Relaxed surfaces of Ta5N6 (P63/mcm)

Miller indices refer to the conventional cell with roughly a = 5.2 Å, c = 10.3 Å. A slab's termination, or an adsorbate's site, needn't be the most stable one. Unless it was free, the lattice is the bulk crystal's, which may come from another functional.

A (10-12) slab with N10Ta4 beyond the crystal's formula (N46Ta34), relaxed in r2SCAN:
80
Lattice="5.1852 0 0 0 13.7571 0 0 0 27.9326" pbc="T T F"
N 0.814 13.729 7.501
N 3.416 2.714 7.905
N 4.701 10.166 7.895
Ta 5.019 12.065 7.91
Ta 4.566 1.209 8.366
N 3.474 13.037 8.519
N 4.386 6.038 8.732
N 1.587 8.681 9.29
Ta 1.762 0.057 9.448
N 0.917 2.034 9.357
Ta 0.76 6.761 9.428
Ta 2.651 3.108 9.554
N 1.821 4.979 9.73
Ta 5.172 9.758 9.668
N 0.768 11.856 9.669
N 3.534 1.206 10.197
N 4.314 7.999 10.342
Ta 3.544 5.928 10.516
Ta 4.269 12.878 10.596
N 3.505 10.78 10.819
N 4.236 3.933 10.858
Ta 2.619 8.873 10.971
Ta 0.024 2.182 11.257
N 0.836 0.126 11.441
N 1.852 6.949 11.445
Ta 1.762 11.874 11.638
Ta 0.828 5.012 11.692
N 0.933 9.921 11.857
N 1.698 3.031 11.955
N 4.28 5.935 12.629
N 3.468 12.818 12.611
Ta 4.372 10.815 12.817
Ta 3.391 3.935 12.889
N 4.331 1.964 13.13
N 3.406 8.863 13.061
Ta 5.183 0.019 13.349
Ta 2.599 6.988 13.398
N 1.702 5.024 13.715
N 0.901 11.898 13.653
Ta 1.693 9.875 13.918
Ta 0.9 2.981 14.014
N 0.891 7.833 14.218
N 1.692 0.958 14.28
Ta 5.179 5.869 14.535
Ta 2.595 12.837 14.584
N 3.447 10.892 14.802
N 4.372 3.993 14.871
Ta 4.387 8.921 15.043
Ta 3.406 2.042 15.116
N 4.31 0.038 15.321
N 3.498 6.921 15.304
N 0.894 9.826 15.978
N 1.66 2.935 16.075
Ta 1.764 7.844 16.24
Ta 0.831 0.983 16.295
N 0.74 5.907 16.488
N 1.756 12.73 16.491
Ta 2.569 10.674 16.676
Ta 5.159 3.983 16.961
N 4.273 2.076 17.114
N 3.542 8.923 17.075
Ta 3.509 13.736 17.336
Ta 4.234 6.928 17.417
N 3.463 4.857 17.591
N 4.244 11.65 17.736
N 0.771 7.877 18.203
N 1.824 1.001 18.264
Ta 2.606 3.098 18.265
Ta 5.126 9.748 18.379
Ta 1.833 6.095 18.505
Ta 0.83 12.799 18.485
N 1.005 4.175 18.643
N 1.676 10.822 18.576
N 3.392 6.818 19.201
N 4.304 13.576 19.414
Ta 3.212 11.648 19.567
Ta 2.758 0.791 20.023
N 3.077 2.691 20.038
N 4.362 10.143 20.028
N 1.779 12.884 20.432

A (10-12) slab with N6Ta2 beyond the crystal's formula (N42Ta32), relaxed in r2SCAN:
74
Lattice="5.1852 0 0 0 13.7571 0 0 0 26.7571" pbc="T T F"
N 3.352 2.662 7.367
Ta 4.371 1.101 7.829
N 3.356 13.179 7.882
N 4.402 6.099 8.143
N 0.89 1.912 8.702
N 1.567 8.786 8.722
Ta 0.775 6.827 8.855
Ta 1.757 13.685 8.926
Ta 2.566 3.065 9.013
N 1.818 4.979 9.12
N 0.837 11.816 9.135
Ta 0.203 9.956 9.506
N 3.508 1.186 9.682
N 4.393 7.992 9.795
Ta 3.556 5.892 9.909
Ta 4.278 12.818 9.948
N 4.246 3.915 10.247
N 3.519 10.765 10.219
Ta 2.772 8.802 10.398
Ta 0.007 2.144 10.596
N 1.869 6.949 10.835
N 0.806 0.086 10.879
Ta 0.84 5.014 11.088
Ta 1.782 11.872 11.099
N 1.697 3.026 11.33
N 0.936 9.892 11.32
N 4.293 5.932 12.033
N 3.489 12.818 12.005
Ta 3.399 3.937 12.284
Ta 4.347 10.821 12.28
N 4.365 1.971 12.512
N 3.389 8.863 12.487
Ta 5.184 -0.001 12.768
Ta 2.598 6.932 12.805
N 1.702 5.017 13.121
N 0.894 11.887 13.104
Ta 0.906 2.992 13.389
Ta 1.686 9.864 13.368
N 0.89 7.839 13.636
N 1.699 0.97 13.653
Ta 5.179 5.924 13.952
Ta 2.594 12.857 13.989
N 3.413 10.885 14.245
N 4.389 3.993 14.271
Ta 3.431 2.035 14.478
Ta 4.379 8.919 14.473
N 3.485 6.924 14.725
N 4.289 0.039 14.752
N 1.657 2.964 15.437
N 0.895 9.83 15.427
Ta 0.811 0.984 15.658
Ta 1.752 7.843 15.669
N 0.723 5.907 15.922
N 1.787 12.771 15.879
Ta 2.585 10.713 16.161
Ta 5.006 4.054 16.36
N 4.259 2.091 16.539
N 3.532 8.941 16.511
Ta 3.5 0.038 16.809
Ta 4.222 6.965 16.848
N 3.385 4.864 16.962
N 4.27 11.67 17.075
Ta 2.39 2.901 17.251
N 1.756 1.04 17.623
N 0.775 7.878 17.637
Ta 0.027 9.791 17.744
Ta 0.836 12.928 17.831
Ta 1.817 6.03 17.902
N 1.025 4.07 18.035
N 1.702 10.944 18.055
N 3.376 6.757 18.614
Ta 3.407 11.755 18.928
N 4.422 13.435 18.875
N 4.426 10.194 19.39

A (10-12) slab with N4Ta2 beyond the crystal's formula (N40Ta32), relaxed in r2SCAN:
72
Lattice="5.1852 0 0 0 13.7571 0 0 0 26.7571" pbc="T T F"
N 3.393 2.746 7.385
Ta 4.374 1.145 7.839
N 3.345 13.229 7.849
N 0.909 1.937 8.7
N 1.548 8.89 8.655
Ta 1.755 13.706 8.917
Ta 2.584 3.13 9.025
N 1.848 5.062 9.044
Ta 0.894 6.951 9.087
N 0.819 11.843 9.119
Ta 0.161 10.001 9.483
N 4.336 7.897 9.574
N 3.509 1.207 9.676
Ta 4.273 12.838 9.94
Ta 3.518 5.942 10.101
N 4.268 3.934 10.231
N 3.49 10.778 10.222
Ta 2.714 8.754 10.341
Ta 0.008 2.142 10.6
N 0.802 0.098 10.881
N 1.697 6.97 10.907
Ta 0.839 4.976 11.122
Ta 1.78 11.882 11.083
N 1.706 3.018 11.328
N 0.927 9.886 11.285
N 3.492 12.828 11.998
N 4.312 5.887 12.063
Ta 3.409 3.909 12.292
Ta 4.342 10.833 12.257
N 4.357 1.964 12.526
N 3.403 8.867 12.459
Ta 2.615 6.941 12.737
Ta 0.003 0.022 12.777
N 1.685 5.004 13.113
N 0.888 11.889 13.086
Ta 1.686 9.873 13.343
Ta 0.906 2.984 13.414
N 0.907 7.853 13.644
N 1.705 0.967 13.671
Ta 5.163 5.915 14.02
Ta 2.59 12.834 13.98
N 3.42 10.892 14.231
N 4.375 3.989 14.298
Ta 3.436 2.023 14.5
Ta 4.369 8.948 14.465
N 3.466 6.969 14.694
N 4.285 0.028 14.76
N 0.887 9.838 15.429
N 1.666 2.97 15.472
Ta 1.753 7.88 15.635
Ta 0.813 0.974 15.674
N 0.895 5.886 15.85
N 1.791 12.758 15.876
Ta 2.585 10.714 16.157
Ta 5.064 4.102 16.416
N 4.288 2.078 16.535
N 3.51 8.922 16.526
Ta 4.26 6.914 16.656
Ta 3.505 0.019 16.817
N 4.269 11.649 17.081
N 3.442 4.959 17.183
Ta 2.432 2.856 17.274
N 1.774 1.013 17.639
Ta 1.698 5.905 17.67
N 0.745 7.794 17.713
Ta 0.008 9.726 17.732
Ta 0.838 12.907 17.84
N 1.044 3.966 18.102
N 1.684 10.919 18.057
Ta 3.404 11.711 18.918
N 4.433 13.384 18.908
N 4.385 10.11 19.372
